Relaxed structures: La2GaAl2Ge

Films of La2GaAl2Ge with (11-20) faces were cut to different thicknesses. Each has the bulk's composition, and bare surfaces. Indices refer to the conventional cell of the ordered crystal (P-6m2). The in-plane lattice was held at the bulk's, and all atoms relaxed.

The (11-20) surface of La2GaAl2Ge (P-6m2), 4.3 Å film, relaxed in r2SCAN:
12
Lattice="8.9593 0 0 0 7.4815 0 0 0 15.1529" pbc="T T F"
Al 4.48 6.308 6.239
Al 0 6.285 6.386
La 2.319 3.64 6.594
La 6.64 3.64 6.594
Ga 0 1.268 6.73
Ge 4.48 1.304 6.717
Ga 0 5.009 8.423
Ge 4.48 5.045 8.436
La 2.319 7.381 8.559
La 6.64 7.381 8.559
Al 0 2.544 8.767
Al 4.48 2.568 8.914

The (11-20) surface of La2GaAl2Ge (P-6m2), 4.3 Å film, relaxed in PBEsol:
12
Lattice="8.6925 0 0 0 7.4591 0 0 0 15.1529" pbc="T T F"
Al 4.346 6.285 6.244
Al 0 6.24 6.385
La 2.23 3.641 6.615
La 6.463 3.641 6.615
Ga 0 1.259 6.695
Ge 4.346 1.311 6.709
Ge 4.346 5.041 8.444
Ga 0 4.989 8.458
La 2.23 7.371 8.538
La 6.463 7.371 8.538
Al 0 2.51 8.768
Al 4.346 2.556 8.909

The (11-20) surface of La2GaAl2Ge (P-6m2), 6.5 Å film, relaxed in r2SCAN:
18
Lattice="8.9593 0 0 0 7.4815 0 0 0 17.3059" pbc="T T F"
Al 4.48 6.26 6.343
Al 0 6.256 6.419
Ga 0 1.259 6.545
Ge 4.48 1.333 6.475
La 2.28 3.641 6.507
La 6.679 3.641 6.507
Al 0 2.549 8.653
Al 4.48 2.472 8.653
Ge 4.48 4.998 8.653
Ga 0 5.054 8.653
La 2.284 7.48 8.653
La 6.675 7.48 8.653
Ga 0 1.259 10.761
Ge 4.48 1.333 10.831
La 2.28 3.641 10.799
La 6.679 3.641 10.799
Al 0 6.256 10.887
Al 4.48 6.26 10.962

The (11-20) surface of La2GaAl2Ge (P-6m2), 6.5 Å film, relaxed in PBEsol:
18
Lattice="8.6925 0 0 0 7.4591 0 0 0 17.3059" pbc="T T F"
Al 0 6.21 6.426
Al 4.346 6.239 6.356
Ga 0 1.246 6.54
Ge 4.346 1.338 6.471
La 2.209 3.656 6.544
La 6.484 3.656 6.544
Al 0 2.533 8.653
Al 4.346 2.458 8.653
Ga 0 5.021 8.653
Ge 4.346 4.979 8.653
La 2.219 7.454 8.653
La 6.473 7.454 8.653
Ga 0 1.246 10.766
Ge 4.346 1.338 10.834
La 2.209 3.656 10.762
La 6.484 3.656 10.762
Al 0 6.21 10.879
Al 4.346 6.239 10.95

The (11-20) surface of La2GaAl2Ge (P-6m2), 8.6 Å film, relaxed in r2SCAN:
24
Lattice="8.9593 0 0 0 7.4815 0 0 0 19.4588" pbc="T T F"
Al 4.48 6.232 6.247
Al 0 6.268 6.404
Ga 0 1.302 6.486
Ge 4.48 1.313 6.519
La 2.272 3.626 6.498
La 6.687 3.626 6.498
La 2.253 0.018 8.621
La 6.706 0.018 8.621
Ga 0 5.01 8.579
Ge 4.48 5.008 8.565
Al 0 2.509 8.675
Al 4.48 2.478 8.692
La 2.253 3.758 10.838
La 6.706 3.758 10.838
Al 0 6.249 10.784
Al 4.48 6.219 10.767
Ga 0 1.269 10.88
Ge 4.48 1.267 10.894
Ge 4.48 5.054 12.939
Ga 0 5.043 12.973
La 2.272 7.367 12.961
La 6.687 7.367 12.961
Al 0 2.528 13.054
Al 4.48 2.491 13.212

The (11-20) surface of La2GaAl2Ge (P-6m2), 8.6 Å film, relaxed in PBEsol:
24
Lattice="8.6925 0 0 0 7.4591 0 0 0 19.4588" pbc="T T F"
Al 4.346 6.214 6.266
Al 0 6.226 6.404
Ga 0 1.296 6.477
Ge 4.346 1.319 6.519
La 2.205 3.637 6.522
La 6.487 3.637 6.522
La 2.19 0.013 8.635
La 6.502 0.013 8.635
Ga 0 4.985 8.593
Ge 4.346 4.989 8.574
Al 0 2.495 8.684
Al 4.346 2.471 8.696
La 2.19 3.743 10.824
La 6.502 3.743 10.824
Al 0 6.224 10.775
Al 4.346 6.2 10.763
Ga 0 1.256 10.865
Ge 4.346 1.26 10.885
Ge 4.346 5.049 12.94
La 2.205 7.366 12.937
La 6.487 7.366 12.937
Ga 0 5.026 12.982
Al 0 2.497 13.055
Al 4.346 2.484 13.193
